Relaxed structures from a DFT study of N at the Σ7 (0001) twist grain boundary in hcp Ru

They can include metastable forms and reference structures, such as a clean host or a free molecule. Learned potentials proposed many of the starting structures, and made any amorphous part.

A periodic cell (1 N and 251 Ru atoms), relaxed in r2SCAN with the first 42 atoms held:
252
Lattice="12.3917 0 0 -6.1959 10.7316 0 0 0 25.8435" pbc="T T T"
Ru 8.261 0 1.094
Ru 2.065 3.577 1.094
Ru -4.131 7.154 1.094
Ru 5.596 0.525 1.155
Ru 2.943 1.006 1.155
Ru 0.365 1.547 1.186
Ru 10.049 2.046 1.155
Ru 7.354 2.487 1.186
Ru 4.674 3.119 1.186
Ru -0.6 4.102 1.155
Ru 9.139 4.584 1.155
Ru 6.561 5.124 1.186
Ru 3.853 5.623 1.155
Ru 1.158 6.065 1.186
Ru -1.523 6.697 1.186
Ru 5.596 7.679 1.155
Ru 2.943 8.161 1.155
Ru 0.365 8.702 1.186
Ru -2.343 9.2 1.155
Ru -5.039 9.642 1.186
Ru 4.674 10.274 1.186
Ru 4.131 0 24.749
Ru 6.796 0.525 24.688
Ru 9.449 1.006 24.688
Ru -0.365 1.547 24.658
Ru 2.343 2.046 24.688
Ru 5.038 2.487 24.658
Ru 7.718 3.119 24.658
Ru -2.065 3.577 24.749
Ru 0.6 4.102 24.688
Ru 3.253 4.584 24.688
Ru 5.831 5.124 24.658
Ru 8.539 5.623 24.688
Ru -1.158 6.065 24.658
Ru 1.522 6.697 24.658
Ru 4.131 7.154 24.749
Ru 6.796 7.679 24.688
Ru -2.943 8.161 24.688
Ru -0.365 8.702 24.658
Ru 2.343 9.2 24.688
Ru 5.038 9.642 24.658
Ru -4.674 10.274 24.658
Ru 4.144 0 3.301
Ru 1.499 0.495 3.256
Ru 11.233 1.04 3.256
Ru 8.577 1.529 3.258
Ru 5.895 2.044 3.256
Ru 3.25 2.551 3.255
Ru 0.606 3.076 3.259
Ru -2.05 3.578 3.303
Ru 7.695 4.072 3.255
Ru 5.039 4.617 3.256
Ru 2.382 5.107 3.258
Ru -0.303 5.621 3.252
Ru -2.947 6.13 3.261
Ru 6.803 6.654 3.258
Ru 4.146 7.155 3.299
Ru 1.5 7.65 3.257
Ru -1.159 8.194 3.258
Ru -3.815 8.683 3.258
Ru 5.894 9.199 3.256
Ru 3.25 9.707 3.258
Ru 0.606 10.233 3.256
Ru 8.288 0.001 5.367
Ru 5.632 0.509 5.383
Ru 2.982 1.023 5.384
Ru 0.331 1.535 5.393
Ru 10.059 2.05 5.385
Ru 7.404 2.552 5.398
Ru 4.746 3.074 5.394
Ru 2.094 3.578 5.359
Ru -0.563 4.084 5.38
Ru 9.177 4.601 5.379
Ru 6.529 5.111 5.393
Ru 3.864 5.623 5.381
Ru 1.209 6.129 5.389
Ru -1.451 6.652 5.393
Ru -4.101 7.155 5.369
Ru 5.635 7.665 5.381
Ru 2.981 8.179 5.382
Ru 0.329 8.691 5.385
Ru -2.331 9.2 5.385
Ru -4.989 9.704 5.394
Ru 4.747 10.229 5.392
Ru 1.524 0.507 7.532
Ru 11.256 1.031 7.528
Ru 8.604 1.533 7.546
Ru 5.94 2.045 7.53
Ru 3.289 2.557 7.539
Ru 0.632 3.074 7.548
Ru 7.723 4.085 7.534
Ru 5.067 4.607 7.53
Ru 2.409 5.106 7.542
Ru -0.256 5.622 7.505
Ru 6.834 6.647 7.546
Ru 4.178 7.158 7.548
Ru 1.52 7.667 7.53
Ru -1.13 8.178 7.546
Ru -3.789 8.685 7.544
Ru 5.939 9.2 7.531
Ru 3.288 9.715 7.539
Ru 0.633 10.223 7.545
Ru -2.022 3.585 7.572
Ru -2.902 6.133 7.552
Ru -2.023 10.727 7.563
Ru 8.312 0.001 9.626
Ru 2.127 3.567 9.631
Ru -4.072 7.149 9.633
Ru 3.017 8.188 9.649
Ru 5.655 0.502 9.662
Ru 3.02 1.034 9.665
Ru 0.374 1.537 9.659
Ru 10.089 2.061 9.681
Ru 7.433 2.54 9.673
Ru 4.768 3.087 9.661
Ru -0.534 4.055 9.699
Ru 9.205 4.61 9.687
Ru 6.575 5.109 9.67
Ru 3.895 5.63 9.656
Ru 1.273 6.13 9.669
Ru -1.437 6.671 9.711
Ru 5.66 7.657 9.663
Ru 0.375 8.698 9.685
Ru -2.304 9.195 9.683
Ru -4.965 9.694 9.668
Ru 4.766 10.241 9.663
N -0.223 5.621 10.837
Ru 1.584 0.475 11.732
Ru 11.309 1.082 11.734
Ru 5.912 2.038 11.725
Ru 5.098 4.677 11.739
Ru 5.907 9.192 11.726
Ru 8.63 1.54 11.768
Ru 3.324 2.596 11.768
Ru 0.68 2.994 11.814
Ru 7.786 4.023 11.752
Ru 2.473 5.096 11.775
Ru -2.901 6.161 11.827
Ru 6.878 6.621 11.782
Ru 4.17 7.154 11.813
Ru 1.624 7.644 11.76
Ru -1.09 8.277 11.801
Ru -3.797 8.688 11.761
Ru 3.305 9.718 11.764
Ru 0.639 10.219 11.772
Ru -2.003 10.7 11.83
Ru -2.031 3.57 11.896
Ru -0.137 5.58 12.755
Ru 2.017 3.566 13.998
Ru 8.214 7.156 14.033
Ru 1.997 10.682 14.02
Ru 10.802 0.473 14.103
Ru 1.081 1.08 14.112
Ru 3.75 1.545 14.083
Ru 6.48 2.028 14.118
Ru 9.071 2.584 14.094
Ru -0.656 3.053 14.066
Ru 4.599 4.027 14.103
Ru 7.296 4.669 14.109
Ru -2.433 5.091 14.117
Ru 2.848 6.162 14.057
Ru 5.503 6.609 14.062
Ru -1.593 7.595 14.13
Ru 1.076 8.217 14.097
Ru 3.797 8.687 14.085
Ru 6.486 9.181 14.119
Ru -3.305 9.713 14.083
Ru -0.644 10.196 14.076
Ru 4.077 0 16.217
Ru 6.733 0.496 16.183
Ru 9.37 1.022 16.182
Ru -0.372 1.535 16.18
Ru 2.301 2.05 16.171
Ru 4.961 2.536 16.174
Ru 7.619 3.08 16.184
Ru 10.279 3.573 16.228
Ru 0.524 4.121 16.169
Ru 3.164 4.612 16.166
Ru 5.821 5.105 16.179
Ru 8.491 5.629 16.191
Ru -1.205 6.099 16.19
Ru 1.389 6.627 16.155
Ru 4.073 7.148 16.209
Ru 6.722 7.648 16.185
Ru -3.023 8.184 16.193
Ru -0.376 8.674 16.181
Ru 2.308 9.194 16.166
Ru 4.968 9.701 16.174
Ru -4.763 10.23 16.183
Ru 10.866 0.505 18.313
Ru 1.131 1.025 18.31
Ru 3.786 1.529 18.301
Ru 6.45 2.041 18.316
Ru 9.1 2.551 18.305
Ru -0.626 3.069 18.3
Ru 2.014 3.576 18.279
Ru 4.666 4.082 18.307
Ru 7.323 4.601 18.317
Ru -2.411 5.11 18.305
Ru 0.256 5.619 18.309
Ru 2.897 6.134 18.296
Ru 5.554 6.641 18.302
Ru 8.211 7.156 18.295
Ru -1.527 7.653 18.318
Ru 1.134 8.17 18.304
Ru 3.789 8.682 18.293
Ru 6.449 9.197 18.315
Ru -3.287 9.71 18.306
Ru -0.636 10.22 18.301
Ru 2.02 10.725 18.284
Ru 4.987 2.549 20.448
Ru 3.211 4.599 20.445
Ru 1.449 6.65 20.45
Ru -0.328 8.685 20.439
Ru 6.759 0.506 20.461
Ru 9.41 1.021 20.462
Ru -0.331 1.531 20.453
Ru 2.333 2.046 20.46
Ru 7.645 3.071 20.452
Ru 10.298 3.576 20.466
Ru 0.563 4.085 20.463
Ru 5.862 5.11 20.453
Ru 8.526 5.621 20.464
Ru -1.206 6.124 20.453
Ru 4.101 7.153 20.478
Ru 6.755 7.663 20.465
Ru -2.982 8.176 20.464
Ru 2.332 9.197 20.46
Ru 4.989 9.703 20.452
Ru -4.747 10.226 20.454
Ru -2.094 10.73 20.479
Ru 2.05 3.577 22.545
Ru 8.244 7.153 22.546
Ru 2.049 10.73 22.545
Ru 10.891 0.494 22.588
Ru 1.157 1.038 22.589
Ru 3.813 1.527 22.587
Ru 6.495 2.042 22.588
Ru 9.141 2.551 22.586
Ru -0.607 3.075 22.588
Ru 4.692 4.071 22.586
Ru 7.351 4.614 22.59
Ru -2.384 5.104 22.59
Ru 0.299 5.619 22.58
Ru 2.943 6.126 22.589
Ru 5.587 6.652 22.587
Ru -1.5 7.647 22.59
Ru 1.156 8.191 22.592
Ru 3.813 8.681 22.587
Ru 6.496 9.197 22.589
Ru -3.251 9.703 22.588
Ru -0.607 10.228 22.584

A slab (1 N and 252 Ru atoms), relaxed in r2SCAN with the first 42 atoms held:
253
Lattice="12.3917 0 0 -6.1959 10.7316 0 0 0 36.44" pbc="T T F"
Ru -0.404 1.616 17.037
Ru 4.999 2.562 17.022
Ru 7.678 3.186 17.038
Ru 5.791 5.193 17.037
Ru -1.197 6.139 17.022
Ru 1.482 6.764 17.038
Ru -0.404 8.771 17.037
Ru 4.999 9.717 17.022
Ru -4.714 10.341 17.038
Ru 4.094 0.047 17.108
Ru 6.776 0.592 17.065
Ru 9.41 1.075 17.054
Ru 2.312 2.092 17.068
Ru 10.29 3.625 17.108
Ru 0.58 4.17 17.065
Ru 3.214 4.652 17.054
Ru 8.508 5.67 17.068
Ru 4.094 7.202 17.108
Ru 6.776 7.747 17.065
Ru -2.982 8.229 17.054
Ru 2.312 9.247 17.068
Ru 2.089 3.521 19.33
Ru 8.285 7.098 19.33
Ru 2.089 10.676 19.33
Ru 5.636 0.456 19.384
Ru 2.968 0.955 19.371
Ru 0.403 1.478 19.4
Ru 10.098 1.994 19.373
Ru 7.394 2.418 19.402
Ru 4.719 3.048 19.416
Ru -0.56 4.034 19.384
Ru 9.164 4.532 19.371
Ru 6.599 5.055 19.4
Ru 3.901 5.571 19.373
Ru 1.198 5.995 19.402
Ru -1.477 6.625 19.416
Ru 5.636 7.611 19.384
Ru 2.968 8.11 19.371
Ru 0.403 8.633 19.4
Ru -2.294 9.148 19.373
Ru -4.998 9.573 19.402
Ru 4.719 10.202 19.416
Ru 8.23 0.054 6.5
Ru 10.884 0.564 6.503
Ru 1.149 1.079 6.503
Ru 3.804 1.589 6.502
Ru 6.461 2.098 6.503
Ru 9.114 2.609 6.502
Ru -0.619 3.12 6.502
Ru 2.034 3.631 6.5
Ru 4.688 4.142 6.503
Ru 7.345 4.656 6.503
Ru -2.392 5.166 6.502
Ru 0.266 5.675 6.503
Ru 2.918 6.186 6.502
Ru 5.577 6.697 6.502
Ru -4.162 7.209 6.5
Ru -1.508 7.719 6.503
Ru 1.149 8.233 6.503
Ru 3.804 8.743 6.502
Ru 6.461 9.252 6.503
Ru -3.278 9.763 6.502
Ru -0.619 10.274 6.502
Ru 4.1 0.056 8.548
Ru 6.755 0.567 8.547
Ru 9.411 1.079 8.546
Ru -0.326 1.589 8.545
Ru 2.33 2.1 8.547
Ru 4.985 2.611 8.544
Ru 7.641 3.122 8.545
Ru -2.096 3.633 8.549
Ru 0.559 4.144 8.547
Ru 3.215 4.656 8.546
Ru 5.87 5.166 8.545
Ru 8.526 5.677 8.547
Ru -1.211 6.189 8.544
Ru 1.445 6.699 8.545
Ru 4.1 7.21 8.549
Ru 6.755 7.722 8.547
Ru -2.981 8.233 8.546
Ru -0.326 8.743 8.545
Ru 2.33 9.254 8.547
Ru 4.985 9.766 8.544
Ru -4.751 10.277 8.545
Ru 8.229 0.057 10.672
Ru 10.884 0.569 10.686
Ru 1.149 1.078 10.684
Ru 3.802 1.589 10.679
Ru 6.459 2.1 10.685
Ru 9.115 2.612 10.68
Ru -0.623 3.124 10.679
Ru 2.033 3.634 10.672
Ru 4.688 4.146 10.686
Ru 7.345 4.656 10.684
Ru -2.394 5.166 10.679
Ru 0.263 5.677 10.685
Ru 2.92 6.189 10.68
Ru 5.573 6.701 10.679
Ru -4.163 7.211 10.673
Ru -1.508 7.723 10.686
Ru 1.149 8.233 10.684
Ru 3.802 8.743 10.679
Ru 6.459 9.255 10.685
Ru -3.276 9.766 10.68
Ru -0.623 10.278 10.679
Ru 4.099 0.058 12.846
Ru 6.755 0.57 12.834
Ru 9.406 1.082 12.837
Ru -0.334 1.593 12.832
Ru 2.329 2.103 12.836
Ru 4.987 2.609 12.83
Ru 7.641 3.133 12.832
Ru -2.096 3.635 12.846
Ru 0.559 4.147 12.835
Ru 3.21 4.659 12.837
Ru 5.861 5.17 12.832
Ru 8.525 5.68 12.836
Ru -1.209 6.187 12.83
Ru 1.445 6.71 12.832
Ru 4.099 7.212 12.846
Ru 6.755 7.725 12.835
Ru -2.985 8.236 12.837
Ru -0.335 8.748 12.832
Ru 2.329 9.257 12.836
Ru 4.987 9.764 12.83
Ru -4.751 10.288 12.832
Ru 8.225 0.056 14.925
Ru 2.03 3.633 14.925
Ru 8.225 7.21 14.925
Ru 10.872 0.559 14.966
Ru 1.135 1.101 14.961
Ru 3.794 1.585 14.961
Ru 6.477 2.104 14.961
Ru 9.117 2.615 14.969
Ru -0.621 3.139 14.962
Ru 4.676 4.136 14.966
Ru 7.332 4.678 14.961
Ru -2.402 5.162 14.96
Ru 0.281 5.681 14.961
Ru 2.921 6.192 14.969
Ru 5.575 6.716 14.961
Ru -1.52 7.714 14.966
Ru 1.136 8.256 14.961
Ru 3.794 8.74 14.961
Ru 6.477 9.258 14.961
Ru -3.274 9.77 14.969
Ru -0.621 10.293 14.962
Ru 1.523 0.435 21.484
Ru 11.258 0.98 21.474
Ru 8.606 1.47 21.476
Ru 5.921 1.981 21.471
Ru 3.271 2.493 21.479
Ru 0.63 3.01 21.471
Ru -2.032 3.517 21.512
Ru 7.719 4.01 21.477
Ru 5.062 4.558 21.476
Ru 2.409 5.047 21.476
Ru -0.274 5.559 21.471
Ru -2.924 6.071 21.478
Ru 6.825 6.587 21.468
Ru 4.163 7.096 21.515
Ru 1.524 7.586 21.476
Ru -1.134 8.134 21.479
Ru -3.786 8.624 21.483
Ru 5.921 9.135 21.477
Ru 3.273 9.647 21.479
Ru 0.629 10.165 21.469
Ru -2.033 10.672 21.512
Ru 5.645 0.45 23.599
Ru 2.99 0.967 23.607
Ru 0.342 1.475 23.611
Ru 10.07 1.987 23.602
Ru 7.411 2.49 23.606
Ru 4.755 3.015 23.608
Ru 2.103 3.52 23.593
Ru -0.551 4.028 23.602
Ru 9.188 4.542 23.602
Ru 6.537 5.049 23.604
Ru 3.873 5.564 23.604
Ru 1.216 6.067 23.608
Ru -1.439 6.591 23.609
Ru -4.091 7.096 23.596
Ru 5.64 7.604 23.608
Ru 2.99 8.119 23.603
Ru 0.342 8.624 23.607
Ru -2.318 9.139 23.609
Ru -4.98 9.644 23.596
Ru 4.755 10.166 23.613
Ru 2.103 10.673 23.592
Ru 11.25 0.966 25.739
Ru 5.938 1.987 25.749
Ru 6.824 6.588 25.744
Ru 1.513 0.458 25.757
Ru 8.595 1.475 25.756
Ru 3.281 2.494 25.764
Ru 0.627 3.008 25.764
Ru -2.026 3.521 25.764
Ru 7.71 4.034 25.751
Ru 5.051 4.544 25.751
Ru 2.397 5.053 25.762
Ru -0.256 5.565 25.755
Ru -2.918 6.079 25.764
Ru 4.171 7.098 25.772
Ru 1.514 7.609 25.757
Ru -1.144 8.123 25.76
Ru -3.795 8.629 25.763
Ru 5.938 9.14 25.755
Ru 3.287 9.655 25.765
Ru 0.629 10.164 25.755
Ru -2.027 10.674 25.751
Ru -4.978 9.655 27.841
Ru 5.656 0.461 27.888
Ru 2.984 0.965 27.905
Ru 0.339 1.477 27.908
Ru 10.06 1.992 27.888
Ru 7.415 2.5 27.885
Ru 4.756 3.013 27.889
Ru 2.105 3.52 27.887
Ru -0.549 4.035 27.893
Ru 9.189 4.546 27.886
Ru 6.53 5.044 27.889
Ru 3.872 5.564 27.893
Ru 1.219 6.077 27.901
Ru -1.439 6.588 27.89
Ru -4.091 7.106 27.903
Ru 5.644 7.615 27.907
Ru 2.991 8.124 27.888
Ru 0.336 8.631 27.894
Ru -2.323 9.139 27.905
Ru 4.766 10.161 27.91
Ru 2.103 10.673 27.885
Ru 11.186 1.026 29.929
Ru 8.59 1.47 29.936
Ru 5.93 1.999 29.933
Ru 3.28 2.484 29.946
Ru 0.63 3.012 29.947
Ru -2.023 3.515 29.938
Ru 7.724 4.036 29.934
Ru 5.06 4.553 29.934
Ru 2.389 5.053 29.939
Ru -0.26 5.578 29.937
Ru -2.922 6.088 29.946
Ru 6.806 6.505 29.929
Ru 4.167 7.102 29.948
Ru 1.526 7.606 29.937
Ru -1.142 8.123 29.946
Ru 3.299 9.658 29.947
Ru 0.619 10.167 29.937
Ru -1.945 10.706 29.93
Ru 1.531 0.543 30.003
Ru -3.731 8.576 30.003
Ru 5.855 9.114 30.004
N -4.978 9.656 30.971

A slab (1 N and 252 Ru atoms), relaxed in r2SCAN with the first 42 atoms held:
253
Lattice="12.3917 0 0 -6.1959 10.7316 0 0 0 36.44" pbc="T T F"
Ru -0.404 1.616 17.037
Ru 4.999 2.562 17.022
Ru 7.678 3.186 17.038
Ru 5.791 5.193 17.037
Ru -1.197 6.139 17.022
Ru 1.482 6.764 17.038
Ru -0.404 8.771 17.037
Ru 4.999 9.717 17.022
Ru -4.714 10.341 17.038
Ru 4.094 0.047 17.108
Ru 6.776 0.592 17.065
Ru 9.41 1.075 17.054
Ru 2.312 2.092 17.068
Ru 10.29 3.625 17.108
Ru 0.58 4.17 17.065
Ru 3.214 4.652 17.054
Ru 8.508 5.67 17.068
Ru 4.094 7.202 17.108
Ru 6.776 7.747 17.065
Ru -2.982 8.229 17.054
Ru 2.312 9.247 17.068
Ru 2.089 3.521 19.33
Ru 8.285 7.098 19.33
Ru 2.089 10.676 19.33
Ru 5.636 0.456 19.384
Ru 2.968 0.955 19.371
Ru 0.403 1.478 19.4
Ru 10.098 1.994 19.373
Ru 7.394 2.418 19.402
Ru 4.719 3.048 19.416
Ru -0.56 4.034 19.384
Ru 9.164 4.532 19.371
Ru 6.599 5.055 19.4
Ru 3.901 5.571 19.373
Ru 1.198 5.995 19.402
Ru -1.477 6.625 19.416
Ru 5.636 7.611 19.384
Ru 2.968 8.11 19.371
Ru 0.403 8.633 19.4
Ru -2.294 9.148 19.373
Ru -4.998 9.573 19.402
Ru 4.719 10.202 19.416
Ru 8.224 0.061 6.5
Ru 10.878 0.571 6.504
Ru 1.143 1.085 6.503
Ru 3.798 1.596 6.502
Ru 6.455 2.104 6.504
Ru 9.108 2.615 6.502
Ru -0.625 3.126 6.502
Ru 2.028 3.638 6.5
Ru 4.682 4.148 6.504
Ru 7.339 4.662 6.503
Ru -2.398 5.173 6.502
Ru 0.26 5.681 6.504
Ru 2.912 6.192 6.502
Ru 5.571 6.704 6.502
Ru 8.224 7.215 6.5
Ru -1.514 7.725 6.504
Ru 1.143 8.24 6.503
Ru 3.798 8.75 6.502
Ru 6.455 9.259 6.503
Ru -3.284 9.77 6.502
Ru -0.625 10.281 6.502
Ru 4.094 0.062 8.549
Ru 6.749 0.573 8.547
Ru 9.406 1.085 8.546
Ru -0.331 1.595 8.545
Ru 2.325 2.106 8.547
Ru 4.979 2.617 8.544
Ru 7.635 3.128 8.545
Ru -2.102 3.639 8.548
Ru 0.553 4.15 8.547
Ru 3.21 4.662 8.546
Ru 5.864 5.172 8.545
Ru 8.521 5.683 8.547
Ru -1.217 6.194 8.544
Ru 1.439 6.705 8.545
Ru 4.094 7.216 8.549
Ru 6.749 7.728 8.547
Ru -2.986 8.239 8.546
Ru -0.331 8.749 8.545
Ru 2.325 9.26 8.547
Ru 4.979 9.772 8.544
Ru -4.757 10.283 8.545
Ru 8.224 0.062 10.673
Ru 10.879 0.574 10.686
Ru 1.144 1.083 10.684
Ru 3.798 1.594 10.679
Ru 6.454 2.105 10.685
Ru 9.111 2.617 10.68
Ru -0.628 3.129 10.679
Ru 2.029 3.639 10.672
Ru 4.684 4.151 10.687
Ru 7.34 4.661 10.684
Ru -2.398 5.171 10.679
Ru 0.258 5.682 10.685
Ru 2.915 6.194 10.68
Ru 5.568 6.706 10.679
Ru -4.167 7.216 10.673
Ru -1.512 7.728 10.686
Ru 1.144 8.238 10.684
Ru 3.798 8.748 10.679
Ru 6.454 9.259 10.685
Ru -3.281 9.771 10.68
Ru -0.628 10.283 10.679
Ru 4.096 0.061 12.846
Ru 6.752 0.574 12.834
Ru 9.403 1.085 12.837
Ru -0.338 1.596 12.832
Ru 2.326 2.106 12.836
Ru 4.984 2.613 12.83
Ru 7.638 3.137 12.832
Ru -2.099 3.638 12.846
Ru 0.556 4.151 12.835
Ru 3.207 4.662 12.837
Ru 5.858 5.174 12.832
Ru 8.522 5.683 12.836
Ru -1.212 6.19 12.83
Ru 1.442 6.714 12.832
Ru 4.096 7.216 12.846
Ru 6.752 7.728 12.834
Ru -2.988 8.239 12.837
Ru -0.338 8.751 12.832
Ru 2.326 9.261 12.836
Ru 4.984 9.767 12.83
Ru -4.754 10.291 12.832
Ru 8.224 0.058 14.925
Ru 2.028 3.635 14.925
Ru 8.224 7.212 14.925
Ru 10.87 0.561 14.966
Ru 1.134 1.103 14.961
Ru 3.792 1.587 14.96
Ru 6.476 2.105 14.961
Ru 9.116 2.617 14.969
Ru -0.623 3.14 14.962
Ru 4.674 4.138 14.966
Ru 7.33 4.68 14.961
Ru -2.404 5.164 14.961
Ru 0.28 5.683 14.961
Ru 2.92 6.194 14.969
Ru 5.573 6.717 14.961
Ru -1.522 7.715 14.966
Ru 1.134 8.257 14.961
Ru 3.792 8.741 14.961
Ru 6.476 9.26 14.961
Ru -3.276 9.771 14.969
Ru -0.622 10.295 14.962
Ru 1.522 0.431 21.48
Ru 11.258 0.978 21.479
Ru 8.607 1.468 21.477
Ru 5.92 1.978 21.471
Ru 3.272 2.491 21.48
Ru 0.629 3.009 21.472
Ru 10.36 3.516 21.512
Ru 7.719 4.008 21.476
Ru 5.061 4.555 21.476
Ru 2.409 5.045 21.479
Ru -0.273 5.555 21.471
Ru -2.924 6.068 21.476
Ru 6.825 6.586 21.468
Ru 4.162 7.092 21.514
Ru 1.523 7.584 21.478
Ru -1.134 8.134 21.478
Ru -3.787 8.624 21.476
Ru 5.921 9.134 21.471
Ru 3.272 9.646 21.479
Ru 0.628 10.164 21.47
Ru -2.034 10.671 21.517
Ru 5.641 0.446 23.606
Ru 2.985 0.964 23.61
Ru 0.345 1.469 23.614
Ru 10.071 1.982 23.608
Ru 7.411 2.484 23.604
Ru 4.753 3.008 23.609
Ru 2.101 3.512 23.598
Ru -0.551 4.021 23.603
Ru 9.184 4.538 23.599
Ru 6.537 5.046 23.603
Ru 3.872 5.56 23.608
Ru 1.216 6.062 23.611
Ru -1.439 6.587 23.605
Ru -4.093 7.093 23.589
Ru 5.641 7.601 23.6
Ru 2.988 8.115 23.601
Ru 0.341 8.623 23.605
Ru -2.322 9.139 23.608
Ru -4.982 9.644 23.608
Ru 4.757 10.165 23.612
Ru 2.102 10.671 23.591
Ru 5.939 1.978 25.745
Ru 7.708 4.027 25.748
Ru 5.052 4.54 25.743
Ru -0.255 5.56 25.745
Ru 5.935 9.136 25.745
Ru 1.512 0.451 25.777
Ru 11.252 0.961 25.765
Ru 8.593 1.471 25.758
Ru 3.279 2.493 25.781
Ru 0.629 3.004 25.78
Ru 10.361 3.514 25.756
Ru 2.397 5.043 25.77
Ru -2.915 6.07 25.753
Ru 6.823 6.582 25.753
Ru 4.168 7.091 25.765
Ru 1.511 7.604 25.753
Ru -1.146 8.115 25.752
Ru -3.797 8.624 25.75
Ru 3.281 9.647 25.758
Ru 0.627 10.161 25.757
Ru -2.031 10.672 25.776
Ru 5.65 0.452 27.89
Ru 2.985 0.965 27.901
Ru 0.338 1.473 27.904
Ru 10.066 1.985 27.887
Ru 7.412 2.493 27.887
Ru 4.766 3.007 27.877
Ru 2.1 3.51 27.899
Ru -0.557 4.032 27.875
Ru 9.18 4.536 27.885
Ru 6.528 5.053 27.887
Ru 3.878 5.558 27.889
Ru 1.213 6.072 27.891
Ru -1.435 6.58 27.888
Ru -4.089 7.091 27.884
Ru 5.645 7.605 27.887
Ru 2.987 8.113 27.886
Ru 0.33 8.627 27.888
Ru -2.325 9.131 27.888
Ru -4.979 9.639 27.877
Ru 4.759 10.152 27.89
Ru 2.105 10.67 27.884
Ru 11.174 0.935 29.94
Ru 8.611 1.467 29.936
Ru 5.922 1.977 29.931
Ru -2.027 3.515 29.929
Ru 7.697 4.038 29.931
Ru 5.05 4.535 29.926
Ru 2.411 5.127 29.944
Ru -0.247 5.549 29.931
Ru -2.916 6.053 29.932
Ru 6.839 6.585 29.932
Ru 4.152 7.082 29.938
Ru 1.514 7.596 29.932
Ru -1.146 8.133 29.935
Ru -3.798 8.632 29.929
Ru 5.94 9.154 29.93
Ru 3.29 9.652 29.934
Ru 0.62 10.161 29.934
Ru -1.968 10.621 29.944
Ru 1.489 0.33 30.059
Ru 3.403 2.533 30.061
Ru 0.532 3.083 30.06
N 1.809 1.985 30.945
